Relaxed structures from a DFT study of the reaction O-H* + O-Hf(NMe2)3* → (O)2Hf(NMe2)2* + HNMe2 (later ligand exchange; following O-H* + Hf(NMe2)4 → O-Hf(NMe2)3* + HNMe2; the grafted Hf is bonded to one O and one OH of the surface) on amorphous Ta2O5 with 4.7 OH per nm²

They can include metastable forms and reference structures, such as a clean host or a free molecule. Learned potentials proposed many of the starting structures, and made any amorphous part.

A slab (C6H29HfN3O66Ta24), relaxed in r2SCAN+rVV10 with the first 49 atoms held:
129
Lattice="11.1278 0 0 -0.443 11.4116 0 0 0 27.5" pbc="T T F"
H 3.724 9.519 6
H 2.882 7.387 6.176
O 2.842 9.295 6.318
O 2.924 6.495 6.567
H 0.595 9.244 6.573
H 1.854 0.684 7.546
O 0.745 9.534 7.479
H 6.773 5.905 7.679
O 9.882 7.999 7.74
O 7.698 6.181 7.752
O 4.599 10.291 7.785
O 2.536 0.328 8.125
O 4.84 5.154 8.054
Ta 2.679 9.712 8.248
Ta 3.183 6.081 8.387
O 7.596 0.341 8.471
O 9.711 10.951 8.577
H 5.228 4.593 8.747
O 1.61 5.16 8.701
O 10.525 2.332 8.774
O 10.202 5.142 8.752
Ta 9.133 6.652 8.841
O 3.209 7.957 8.753
Ta 5.841 0.005 9.033
O 1.934 2.64 8.963
Ta 10.502 9.309 9.037
O 4.866 1.625 9.154
Ta 9.224 1.087 9.33
Ta 0.371 3.85 9.551
O 7.918 2.576 9.663
O 1.227 9.525 9.707
Ta 3.028 1.444 9.814
O 8.508 8.423 9.819
O 3.427 10.754 9.916
O -0.254 7.551 10.129
O 3.652 5.793 10.381
O 8.093 5.995 10.474
O 5.946 4.169 10.618
O 5.814 10.594 10.649
Ta 7.89 4.029 10.814
O 9.86 3.814 10.904
O 9.649 0.663 11.041
O 5.704 8.032 10.97
O 10.435 9.963 11.014
O 1.763 1.004 11.234
O 3.557 2.826 11.165
O 1.224 3.877 11.188
Ta 7.494 7.897 11.373
O 2.809 8.551 11.393
Ta 4.332 4.61 11.548
Ta 0.822 8.457 11.523
Ta 4.387 9.512 11.63
Ta 0.231 0.002 12.221
O 1.209 6.727 12.326
O 7.716 9.406 12.468
O 3.752 11.216 12.509
O -0.047 2.033 12.559
O 8.01 3.516 12.586
Ta 1.954 2.705 12.72
O 10.236 8.099 12.728
O 1 9.992 12.717
O 2.926 4.591 12.948
O 5.386 5.496 12.893
Ta 10.042 3.596 12.977
O 9.971 5.435 13
O 7.707 6.83 13.005
O 4.833 9.01 13.338
O 3.547 2.279 13.71
O 9.702 11.107 13.696
O 1.61 0.867 13.761
O 0.801 3.922 13.847
Ta 1.729 5.871 13.914
Ta 3.458 0.344 14.088
Ta 9.661 7.027 14.088
O 3.037 7.165 14.15
Ta 8.196 10.158 14.165
O 6.722 11.32 14.247
Ta 6.493 5.954 14.332
O 9.392 3.169 14.745
O 0.177 6.664 14.906
O 8.664 8.486 14.975
O 2.868 10.054 15.014
O 8.342 5.685 15.169
Ta 3.958 8.5 15.187
O 6.292 4.304 15.296
O 5.634 7.227 15.269
O 4.832 0.762 15.443
O 2.388 5.239 15.791
Ta 8.031 3.766 15.889
H 2.101 4.34 16.006
Ta 6.526 0.335 16.074
O 5.422 9.686 16.099
O 7.997 10.746 16.181
O 7.353 2.038 16.263
H 4.07 3.331 16.476
H 6.052 9.092 16.527
O 3.325 7.747 16.724
H 8.388 10.294 16.932
H 2.884 2.119 17.007
C 3.578 2.907 17.356
H 0.166 5.788 17.534
O 8.659 4.203 17.604
Hf 2.964 5.971 17.801
H 4.352 2.383 17.941
O 6.331 0.128 17.966
H 8.975 5.033 17.968
N 2.898 3.916 18.14
H 10.675 7.239 18.334
H 6.373 7.549 18.334
C 0.124 6.314 18.496
H 4.79 8.357 18.477
H 5.496 10.818 18.46
N 4.735 6.283 18.801
C 5.412 7.56 18.886
H 1.584 2.517 19.036
H 6.537 5.18 18.965
N 1.454 6.586 18.993
H 10.684 5.679 19.201
C 2.296 3.311 19.312
H 5.061 4.289 19.372
C 5.545 5.261 19.437
H 1.762 4.057 19.902
H 5.657 7.813 19.929
H 3.053 2.843 19.963
C 1.445 7.297 20.248
H 0.933 8.267 20.16
H 5.719 5.492 20.499
H 2.466 7.48 20.585
H 0.927 6.726 21.034

A slab (C6H29HfN3O66Ta24), relaxed in r2SCAN+rVV10 with the first 49 atoms held:
129
Lattice="11.1278 0 0 -0.443 11.4116 0 0 0 27.5" pbc="T T F"
H 3.724 9.519 6
H 2.882 7.387 6.176
O 2.842 9.295 6.318
O 2.924 6.495 6.567
H 0.595 9.244 6.573
H 1.854 0.684 7.546
O 0.745 9.534 7.479
H 6.773 5.905 7.679
O 9.882 7.999 7.74
O 7.698 6.181 7.752
O 4.599 10.291 7.785
O 2.536 0.328 8.125
O 4.84 5.154 8.054
Ta 2.679 9.712 8.248
Ta 3.183 6.081 8.387
O 7.596 0.341 8.471
O 9.711 10.951 8.577
H 5.228 4.593 8.747
O 1.61 5.16 8.701
O 10.525 2.332 8.774
O 10.202 5.142 8.752
Ta 9.133 6.652 8.841
O 3.209 7.957 8.753
Ta 5.841 0.005 9.033
O 1.934 2.64 8.963
Ta 10.502 9.309 9.037
O 4.866 1.625 9.154
Ta 9.224 1.087 9.33
Ta 0.371 3.85 9.551
O 7.918 2.576 9.663
O 1.227 9.525 9.707
Ta 3.028 1.444 9.814
O 8.508 8.423 9.819
O 3.427 10.754 9.916
O -0.254 7.551 10.129
O 3.652 5.793 10.381
O 8.093 5.995 10.474
O 5.946 4.169 10.618
O 5.814 10.594 10.649
Ta 7.89 4.029 10.814
O 9.86 3.814 10.904
O 9.649 0.663 11.041
O 5.704 8.032 10.97
O 10.435 9.963 11.014
O 1.763 1.004 11.234
O 3.557 2.826 11.165
O 1.224 3.877 11.188
Ta 7.494 7.897 11.373
O 2.809 8.551 11.393
Ta 0.821 8.457 11.523
Ta 4.332 4.61 11.55
Ta 4.387 9.512 11.627
Ta 0.231 0.003 12.22
O 1.209 6.731 12.335
O 7.715 9.408 12.466
O 3.754 11.215 12.504
O -0.047 2.034 12.558
O 8.012 3.516 12.586
Ta 1.954 2.707 12.721
O 10.231 8.1 12.723
O 0.999 9.992 12.717
O 5.387 5.488 12.899
Ta 10.043 3.598 12.974
O 2.925 4.59 12.952
O 9.974 5.437 12.997
O 7.703 6.83 13.006
O 4.833 9.009 13.336
O 3.548 2.278 13.708
O 9.703 11.108 13.695
O 1.61 0.868 13.76
O 0.801 3.922 13.85
Ta 1.728 5.871 13.922
Ta 3.459 0.344 14.083
Ta 9.657 7.029 14.085
O 3.049 7.151 14.151
Ta 8.196 10.159 14.162
O 6.722 11.321 14.243
Ta 6.493 5.951 14.341
O 9.392 3.17 14.744
O 0.173 6.673 14.904
O 8.66 8.486 14.973
O 2.865 10.052 15.003
O 8.347 5.683 15.166
Ta 3.959 8.502 15.182
O 6.294 4.312 15.315
O 5.631 7.223 15.28
O 4.832 0.756 15.435
O 2.356 5.255 15.821
Ta 8.042 3.767 15.895
H 2.094 4.349 16.033
Ta 6.528 0.336 16.07
O 5.42 9.686 16.094
O 7.998 10.75 16.177
O 7.35 2.04 16.259
H 4.005 3.312 16.31
H 6.046 9.094 16.529
O 3.295 7.765 16.713
H 8.389 10.298 16.929
H 2.998 2.088 17.121
C 3.698 2.93 17.286
H 0.131 6.165 17.428
O 8.673 4.187 17.609
H 4.592 2.483 17.752
Hf 2.98 6.012 17.815
H 9.194 4.922 17.947
O 6.337 0.118 17.962
N 3.116 3.959 18.116
H 10.765 7.52 18.449
H 5.51 10.794 18.443
C 0.114 6.527 18.464
H 6.001 8.067 18.625
H 6.693 5.747 18.778
N 4.691 6.416 18.872
H 4.287 8.482 18.871
H 5.477 4.479 19.021
N 1.447 6.572 19.02
H 10.587 5.861 19.058
C 5.074 7.781 19.162
C 5.739 5.505 19.276
H 2.078 2.588 19.355
C 2.795 3.422 19.425
H 3.69 3.032 19.936
H 2.352 4.188 20.065
H 5.281 7.923 20.234
H 5.928 5.555 20.36
C 1.46 7.055 20.381
H 1.036 8.068 20.457
H 2.482 7.084 20.761
H 0.87 6.406 21.048

A slab (C6H29HfN3O66Ta24), relaxed in r2SCAN+rVV10 with the first 49 atoms held:
129
Lattice="11.1278 0 0 -0.443 11.4116 0 0 0 27.5" pbc="T T F"
H 3.724 9.519 6
H 2.882 7.387 6.176
O 2.842 9.295 6.318
O 2.924 6.495 6.567
H 0.595 9.244 6.573
H 1.854 0.684 7.546
O 0.745 9.534 7.479
H 6.773 5.905 7.679
O 9.882 7.999 7.74
O 7.698 6.181 7.752
O 4.599 10.291 7.785
O 2.536 0.328 8.125
O 4.84 5.154 8.054
Ta 2.679 9.712 8.248
Ta 3.183 6.081 8.387
O 7.596 0.341 8.471
O 9.711 10.951 8.577
H 5.228 4.593 8.747
O 1.61 5.16 8.701
O 10.525 2.332 8.774
O 10.202 5.142 8.752
Ta 9.133 6.652 8.841
O 3.209 7.957 8.753
Ta 5.841 0.005 9.033
O 1.934 2.64 8.963
Ta 10.502 9.309 9.037
O 4.866 1.625 9.154
Ta 9.224 1.087 9.33
Ta 0.371 3.85 9.551
O 7.918 2.576 9.663
O 1.227 9.525 9.707
Ta 3.028 1.444 9.814
O 8.508 8.423 9.819
O 3.427 10.754 9.916
O -0.254 7.551 10.129
O 3.652 5.793 10.381
O 8.093 5.995 10.474
O 5.946 4.169 10.618
O 5.814 10.594 10.649
Ta 7.89 4.029 10.814
O 9.86 3.814 10.904
O 9.649 0.663 11.041
O 5.704 8.032 10.97
O 10.435 9.963 11.014
O 1.763 1.004 11.234
O 3.557 2.826 11.165
O 1.224 3.877 11.188
Ta 7.494 7.897 11.373
O 2.809 8.551 11.393
Ta 4.331 4.609 11.549
Ta 0.822 8.458 11.523
Ta 4.387 9.511 11.629
Ta 0.229 0.005 12.22
O 1.213 6.729 12.33
O 7.72 9.408 12.461
O 3.749 11.214 12.504
O -0.05 2.037 12.556
O 8.013 3.52 12.59
Ta 1.952 2.706 12.72
O 10.238 8.1 12.73
O 1.001 9.995 12.715
O 2.926 4.589 12.95
O 5.386 5.484 12.901
Ta 10.043 3.6 12.977
O 9.976 5.439 12.998
O 7.703 6.832 13.005
O 4.832 9.011 13.338
O 3.543 2.273 13.707
O 9.702 11.11 13.695
O 1.6 0.869 13.761
O 0.802 3.923 13.849
Ta 1.729 5.872 13.917
Ta 3.447 0.337 14.081
Ta 9.664 7.028 14.092
O 3.047 7.154 14.154
Ta 8.196 10.156 14.16
O 6.711 11.305 14.231
Ta 6.492 5.959 14.336
O 9.406 3.176 14.755
O 0.182 6.67 14.907
O 8.662 8.486 14.972
O 2.855 10.047 15.006
O 8.344 5.688 15.157
Ta 3.956 8.503 15.186
O 6.298 4.321 15.328
O 5.636 7.233 15.274
O 4.816 0.753 15.433
O 2.381 5.236 15.805
Ta 8.045 3.78 15.89
H 2.101 4.332 16.006
Ta 6.52 0.342 16.051
O 5.407 9.693 16.109
O 7.329 2.045 16.201
O 7.993 10.755 16.17
H 4.067 3.317 16.396
H 6.034 9.103 16.546
O 3.314 7.756 16.722
H 8.383 10.307 16.924
H 2.922 2.112 17.027
C 3.641 2.904 17.314
O 8.731 4.135 17.597
H 0.189 5.614 17.682
H 4.457 2.382 17.842
Hf 2.997 5.974 17.795
O 6.351 0.157 17.954
N 3.025 3.92 18.137
H 8.316 4.426 18.414
H 6.279 7.79 18.359
H 5.506 10.841 18.432
H 10.658 7.053 18.465
C 0.174 6.175 18.624
H 4.632 8.426 18.602
H 6.694 5.455 18.741
N 4.787 6.337 18.76
C 5.339 7.663 18.933
N 1.512 6.551 19.031
H 5.343 4.344 19.098
H 1.804 2.526 19.165
C 5.718 5.354 19.258
C 2.53 3.331 19.366
H 10.814 5.532 19.375
H 3.344 2.882 19.958
H 2.039 4.084 19.986
H 5.592 7.86 19.987
H 0.96 8.251 20.156
H 5.926 5.485 20.332
C 1.531 7.315 20.253
H 2.557 7.57 20.526
H 1.09 6.751 21.09

A slab (C6H29HfN3O66Ta24), relaxed in r2SCAN+rVV10 with the first 49 atoms held:
129
Lattice="11.1278 0 0 -0.443 11.4116 0 0 0 27.5" pbc="T T F"
H 3.724 9.519 6
H 2.882 7.387 6.176
O 2.842 9.295 6.318
O 2.924 6.495 6.567
H 0.595 9.244 6.573
H 1.854 0.684 7.546
O 0.745 9.534 7.479
H 6.773 5.905 7.679
O 9.882 7.999 7.74
O 7.698 6.181 7.752
O 4.599 10.292 7.785
O 2.536 0.328 8.125
O 4.84 5.154 8.054
Ta 2.679 9.712 8.248
Ta 3.183 6.081 8.387
O 7.596 0.341 8.471
O 9.711 10.951 8.577
H 5.228 4.592 8.747
O 1.61 5.16 8.701
O 10.525 2.332 8.774
O 10.202 5.142 8.752
Ta 9.133 6.652 8.841
O 3.209 7.957 8.753
Ta 5.841 0.005 9.033
O 1.934 2.64 8.963
Ta 10.502 9.309 9.037
O 4.866 1.625 9.154
Ta 9.224 1.087 9.33
Ta 0.372 3.85 9.551
O 7.918 2.576 9.663
O 1.227 9.526 9.707
Ta 3.028 1.444 9.814
O 8.508 8.423 9.819
O 3.427 10.754 9.916
O -0.254 7.551 10.128
O 3.652 5.792 10.381
O 8.093 5.994 10.474
O 5.946 4.169 10.618
O 5.814 10.594 10.649
Ta 7.89 4.029 10.814
O 9.86 3.814 10.904
O 9.649 0.663 11.041
O 5.704 8.032 10.97
O 10.435 9.963 11.014
O 1.763 1.004 11.234
O 3.557 2.826 11.165
O 1.224 3.877 11.188
Ta 7.494 7.897 11.373
O 2.809 8.551 11.393
Ta 4.329 4.622 11.561
Ta 0.794 8.433 11.558
Ta 4.373 9.517 11.572
Ta -0.245 11.405 12.245
O -0.026 2.033 12.528
O 1.261 6.792 12.461
O 7.716 9.374 12.468
O 8.006 3.532 12.593
O 3.797 11.122 12.553
Ta 1.961 2.704 12.699
O 10.218 8.079 12.723
O 0.984 9.994 12.718
O 5.352 5.572 12.879
Ta 10.052 3.584 12.967
O 2.925 4.573 12.966
O 9.998 5.42 12.982
O 7.696 6.782 12.982
O 4.885 8.915 13.337
O 3.611 2.23 13.62
O 9.652 11.131 13.694
O 1.609 0.891 13.797
O 0.801 3.902 13.849
Ta 1.719 5.807 14.05
Ta 3.46 0.372 14.094
Ta 9.63 7.001 14.081
Ta 8.13 10.165 14.194
O 6.631 11.204 14.202
Ta 6.525 5.886 14.321
O 3.108 7.05 14.339
O 9.426 3.049 14.704
O 0.131 6.65 14.933
O 8.594 8.418 14.935
O 2.747 9.948 14.906
Ta 3.995 8.6 14.992
O 6.247 4.179 15.113
O 8.324 5.564 15.108
O 5.793 7.129 15.468
O 4.656 0.663 15.555
Ta 7.947 3.549 15.751
O 2.264 5.233 15.875
O 7.297 1.868 16.086
Ta 6.386 0.11 16.228
O 5.273 9.552 16.159
O 7.862 10.569 16.225
H 1.716 4.598 16.344
H 3.179 6.85 16.751
O 3.639 7.706 16.844
H 7.916 9.816 16.858
H 4.314 5.081 17.095
H 8.135 6.714 17.28
H 9.423 7.904 17.416
O 8.442 4.025 17.522
Hf 5.736 7.868 17.505
C 8.548 7.492 17.934
H 3.233 10.081 17.887
O 6.26 0.132 17.995
H 5.375 4.014 18.013
C 4.778 4.936 18.07
H 8.343 3.385 18.233
N 7.56 8.533 18.232
N 5.609 6.065 18.455
H 3.98 4.755 18.805
H 8.889 6.989 18.848
H 9.048 9.92 18.813
C 3.367 9.671 18.885
H 5.312 10.135 18.874
H 2.713 8.809 19.002
N 4.776 9.262 19.067
C 8.104 9.491 19.178
H 7.411 10.318 19.334
H 6.964 4.866 19.547
H 3.109 10.436 19.623
C 6.326 5.751 19.677
H 6.962 6.579 19.99
H 8.328 9.011 20.143
H 5.628 5.531 20.499
C 5.001 8.844 20.459
H 6.052 8.611 20.616
H 4.41 7.952 20.668
H 4.705 9.636 21.155

A slab (C6H29HfN3O66Ta24), relaxed in r2SCAN+rVV10 with the first 49 atoms held:
129
Lattice="11.1278 0 0 -0.443 11.4116 0 0 0 27.5" pbc="T T F"
H 3.724 9.519 6
H 2.882 7.387 6.176
O 2.842 9.295 6.318
O 2.924 6.495 6.567
H 0.595 9.244 6.573
H 1.854 0.684 7.546
O 0.745 9.534 7.479
H 6.773 5.905 7.679
O 9.882 7.999 7.74
O 7.698 6.181 7.752
O 4.599 10.291 7.785
O 2.536 0.328 8.125
O 4.84 5.154 8.054
Ta 2.679 9.712 8.248
Ta 3.183 6.081 8.387
O 7.596 0.341 8.471
O 9.711 10.951 8.577
H 5.228 4.593 8.747
O 1.61 5.16 8.701
O 10.525 2.332 8.774
O 10.202 5.142 8.752
Ta 9.133 6.652 8.841
O 3.209 7.957 8.753
Ta 5.841 0.005 9.033
O 1.934 2.64 8.963
Ta 10.502 9.309 9.037
O 4.866 1.625 9.154
Ta 9.224 1.087 9.33
Ta 0.371 3.85 9.551
O 7.918 2.576 9.663
O 1.227 9.525 9.707
Ta 3.028 1.444 9.814
O 8.508 8.423 9.819
O 3.427 10.754 9.916
O -0.254 7.551 10.129
O 3.652 5.793 10.381
O 8.093 5.995 10.474
O 5.946 4.169 10.618
O 5.814 10.594 10.649
Ta 7.89 4.029 10.814
O 9.86 3.814 10.904
O 9.649 0.663 11.041
O 5.704 8.032 10.97
O 10.435 9.963 11.014
O 1.763 1.004 11.234
O 3.557 2.826 11.165
O 1.224 3.877 11.188
Ta 7.494 7.897 11.373
O 2.809 8.551 11.393
Ta 4.331 4.609 11.549
Ta 0.822 8.458 11.524
Ta 4.387 9.511 11.628
Ta 0.229 0.004 12.22
O 1.213 6.729 12.331
O 7.721 9.408 12.461
O 3.75 11.214 12.503
O -0.05 2.037 12.556
O 8.013 3.52 12.59
Ta 1.952 2.706 12.719
O 10.239 8.101 12.731
O 1.002 9.996 12.715
O 5.386 5.486 12.899
Ta 10.043 3.6 12.978
O 2.926 4.589 12.95
O 9.976 5.44 12.998
O 7.704 6.833 13.005
O 4.832 9.011 13.338
O 3.543 2.274 13.707
O 9.702 11.11 13.695
O 1.601 0.87 13.761
O 0.802 3.923 13.849
Ta 1.731 5.872 13.918
Ta 3.448 0.338 14.08
Ta 9.666 7.028 14.093
O 3.048 7.154 14.154
Ta 8.197 10.155 14.16
O 6.711 11.303 14.23
Ta 6.492 5.96 14.335
O 9.407 3.178 14.757
O 0.182 6.669 14.908
O 8.662 8.486 14.973
O 2.855 10.048 15.005
O 8.342 5.689 15.157
Ta 3.956 8.505 15.185
O 6.297 4.32 15.322
O 5.635 7.232 15.274
O 4.817 0.752 15.432
O 2.384 5.235 15.806
Ta 8.042 3.781 15.888
H 2.109 4.33 16.005
Ta 6.522 0.341 16.05
O 5.407 9.692 16.108
O 7.329 2.044 16.199
O 7.993 10.755 16.169
H 4.082 3.324 16.394
H 6.033 9.101 16.547
O 3.313 7.758 16.721
H 8.383 10.309 16.925
H 2.944 2.115 17.032
C 3.663 2.908 17.314
O 8.714 4.143 17.599
H 0.202 5.608 17.676
H 4.482 2.39 17.839
Hf 3.004 5.975 17.795
O 6.352 0.154 17.953
N 3.047 3.923 18.14
H 8.287 4.473 18.396
H 6.282 7.806 18.374
H 5.506 10.839 18.431
H 10.663 7.037 18.47
C 0.184 6.161 18.623
H 4.63 8.439 18.59
H 6.703 5.487 18.803
N 4.789 6.352 18.766
C 5.334 7.681 18.936
N 1.52 6.541 19.033
H 5.353 4.363 19.121
H 1.834 2.526 19.172
C 5.714 5.377 19.291
C 2.558 3.332 19.371
H 10.828 5.509 19.367
H 3.376 2.883 19.959
H 2.069 4.082 19.994
H 5.574 7.887 19.991
H 0.962 8.227 20.177
C 1.536 7.292 20.264
H 5.891 5.511 20.37
H 2.561 7.547 20.539
H 1.097 6.718 21.095

A slab (C4H22HfN2O66Ta24), relaxed in r2SCAN+rVV10 with the first 49 atoms held:
119
Lattice="11.1278 0 0 -0.443 11.4116 0 0 0 27.5" pbc="T T F"
H 3.724 9.519 6
H 2.882 7.387 6.176
O 2.842 9.295 6.318
O 2.924 6.495 6.567
H 0.595 9.244 6.573
H 1.854 0.684 7.546
O 0.745 9.534 7.479
H 6.773 5.905 7.679
O 9.882 7.999 7.74
O 7.698 6.181 7.752
O 4.599 10.291 7.785
O 2.536 0.328 8.125
O 4.84 5.154 8.054
Ta 2.679 9.712 8.248
Ta 3.183 6.081 8.387
O 7.596 0.341 8.471
O 9.711 10.951 8.577
H 5.228 4.593 8.747
O 1.61 5.16 8.701
O 10.525 2.332 8.774
O 10.202 5.142 8.752
Ta 9.133 6.652 8.841
O 3.209 7.957 8.753
Ta 5.841 0.005 9.033
O 1.934 2.64 8.963
Ta 10.502 9.309 9.037
O 4.866 1.625 9.154
Ta 9.224 1.087 9.33
Ta 0.371 3.85 9.551
O 7.918 2.576 9.663
O 1.227 9.525 9.707
Ta 3.028 1.444 9.814
O 8.508 8.423 9.819
O 3.427 10.754 9.916
O -0.254 7.551 10.129
O 3.652 5.793 10.381
O 8.093 5.995 10.474
O 5.946 4.169 10.618
O 5.814 10.594 10.649
Ta 7.89 4.029 10.814
O 9.86 3.814 10.904
O 9.649 0.663 11.041
O 5.704 8.032 10.97
O 10.435 9.963 11.014
O 1.763 1.004 11.234
O 3.557 2.826 11.165
O 1.224 3.877 11.188
Ta 7.494 7.897 11.373
O 2.809 8.551 11.393
Ta 4.324 4.612 11.553
Ta 0.812 8.413 11.553
Ta 4.376 9.514 11.611
Ta -0.202 11.397 12.212
O 1.218 6.768 12.424
O 7.699 9.414 12.461
O 3.761 11.209 12.507
O -0.045 2.023 12.556
O 8.003 3.503 12.582
Ta 1.95 2.714 12.712
O 10.184 8.098 12.712
O 0.994 9.977 12.726
O 5.366 5.512 12.895
Ta 10.036 3.586 12.967
O 2.918 4.599 12.956
O 9.937 5.428 13.015
O 7.679 6.831 13.011
O 4.835 9.017 13.346
O 3.571 2.29 13.681
O 9.714 11.103 13.694
O 1.629 0.875 13.764
O 0.772 3.921 13.813
Ta 1.727 5.802 14.048
Ta 3.475 0.382 14.076
Ta 9.642 7.027 14.087
Ta 8.199 10.169 14.149
O 3.021 7.2 14.241
O 6.741 11.362 14.227
Ta 6.474 5.953 14.336
O 9.395 3.156 14.743
O 0.141 6.682 14.927
O 8.639 8.496 14.97
O 2.884 10.085 15.017
Ta 3.981 8.549 15.137
O 8.324 5.691 15.178
O 6.289 4.287 15.27
O 5.618 7.218 15.295
O 4.836 0.795 15.458
O 2.261 5.2 15.787
Ta 8.041 3.787 15.867
Ta 6.542 0.36 16.048
O 5.48 9.711 16.058
O 8.021 10.778 16.162
O 7.374 2.056 16.27
H 6.142 9.103 16.409
O 3.421 7.913 16.844
H 8.396 10.295 16.903
H 0.362 7.447 17.349
Hf 2.873 6.102 17.41
H 3.696 3.194 17.641
O 8.603 4.238 17.619
H 5.448 3.343 17.69
O 6.353 0.148 17.954
C 4.522 3.639 18.202
H 10.425 6.356 18.237
N 4.381 5.08 18.27
C 0.195 6.985 18.329
H 8.602 3.635 18.367
H 6.444 5.54 18.426
H 5.464 10.821 18.373
N 1.352 6.21 18.742
C 5.49 5.726 18.94
H 5.341 6.81 18.976
H -0.023 7.792 19.044
H 4.537 3.187 19.204
H 0.289 4.911 20.024
H 5.599 5.373 19.976
C 1.159 5.586 20.029
H 2.039 5.002 20.306
H 0.983 6.332 20.819

A slab (C4H22HfN2O66Ta24), relaxed in r2SCAN+rVV10 with the first 49 atoms held:
119
Lattice="11.1278 0 0 -0.443 11.4116 0 0 0 27.5" pbc="T T F"
H 3.724 9.519 6
H 2.882 7.387 6.176
O 2.842 9.295 6.318
O 2.924 6.495 6.567
H 0.595 9.244 6.573
H 1.854 0.684 7.546
O 0.745 9.534 7.479
H 6.773 5.905 7.679
O 9.882 7.999 7.74
O 7.698 6.181 7.752
O 4.599 10.291 7.785
O 2.536 0.328 8.125
O 4.84 5.154 8.054
Ta 2.679 9.712 8.248
Ta 3.183 6.081 8.387
O 7.596 0.341 8.471
O 9.711 10.951 8.577
H 5.228 4.593 8.747
O 1.61 5.16 8.701
O 10.525 2.332 8.774
O 10.202 5.142 8.752
Ta 9.133 6.652 8.841
O 3.209 7.957 8.753
Ta 5.841 0.005 9.033
O 1.934 2.64 8.963
Ta 10.502 9.309 9.037
O 4.866 1.625 9.154
Ta 9.224 1.087 9.33
Ta 0.371 3.85 9.551
O 7.918 2.576 9.663
O 1.227 9.525 9.707
Ta 3.028 1.444 9.814
O 8.508 8.423 9.819
O 3.427 10.754 9.916
O -0.254 7.551 10.129
O 3.652 5.793 10.381
O 8.093 5.995 10.474
O 5.946 4.169 10.618
O 5.814 10.594 10.649
Ta 7.89 4.029 10.814
O 9.86 3.814 10.904
O 9.649 0.663 11.041
O 5.704 8.032 10.97
O 10.435 9.963 11.014
O 1.763 1.004 11.234
O 3.557 2.826 11.165
O 1.224 3.877 11.188
Ta 7.494 7.897 11.373
O 2.809 8.551 11.393
Ta 4.326 4.611 11.551
Ta 0.813 8.418 11.55
Ta 4.377 9.514 11.614
Ta -0.203 11.399 12.212
O 1.216 6.763 12.413
O 7.699 9.414 12.463
O 3.759 11.21 12.509
O -0.048 2.023 12.557
O 8.002 3.502 12.582
Ta 1.947 2.712 12.713
O 10.188 8.097 12.712
O 0.994 9.977 12.726
O 5.365 5.52 12.889
Ta 10.033 3.586 12.972
O 2.92 4.598 12.956
O 9.937 5.427 13.016
O 7.683 6.832 13.008
O 4.832 9.018 13.348
O 3.566 2.288 13.686
O 9.713 11.102 13.694
O 1.625 0.872 13.764
O 0.773 3.921 13.811
Ta 1.732 5.808 14.03
Ta 3.472 0.378 14.079
Ta 9.646 7.027 14.089
O 3.022 7.201 14.231
Ta 8.198 10.168 14.151
O 6.739 11.361 14.231
Ta 6.474 5.96 14.329
O 9.391 3.166 14.751
O 0.148 6.683 14.921
O 8.644 8.497 14.972
O 2.885 10.082 15.02
Ta 3.981 8.543 15.146
O 8.32 5.695 15.175
O 6.282 4.289 15.256
O 5.621 7.225 15.289
O 4.834 0.796 15.457
O 2.261 5.206 15.781
Ta 8.027 3.794 15.871
Ta 6.54 0.362 16.051
O 5.473 9.712 16.066
O 8.019 10.776 16.165
O 7.366 2.061 16.273
H 6.132 9.107 16.426
O 3.411 7.893 16.837
H 8.394 10.296 16.907
H 4.309 3.35 17.215
H 0.373 7.854 17.247
Hf 2.72 6.128 17.426
O 8.566 4.268 17.624
H 10.245 6.817 17.935
O 6.355 0.15 17.957
H 5.754 3.81 18.124
C 4.657 3.739 18.173
C 0.063 7.334 18.158
H 8.575 3.669 18.376
H 5.47 10.821 18.377
N 4.064 5.029 18.453
N 1.089 6.407 18.601
H -0.14 8.097 18.924
H 4.419 3.005 18.956
H 5.663 5.806 19.609
H 10.911 5.164 19.699
C 4.578 5.634 19.665
C 0.714 5.738 19.826
H 4.102 6.605 19.85
H 1.496 5.043 20.14
H 4.385 5.007 20.548
H 0.543 6.453 20.644
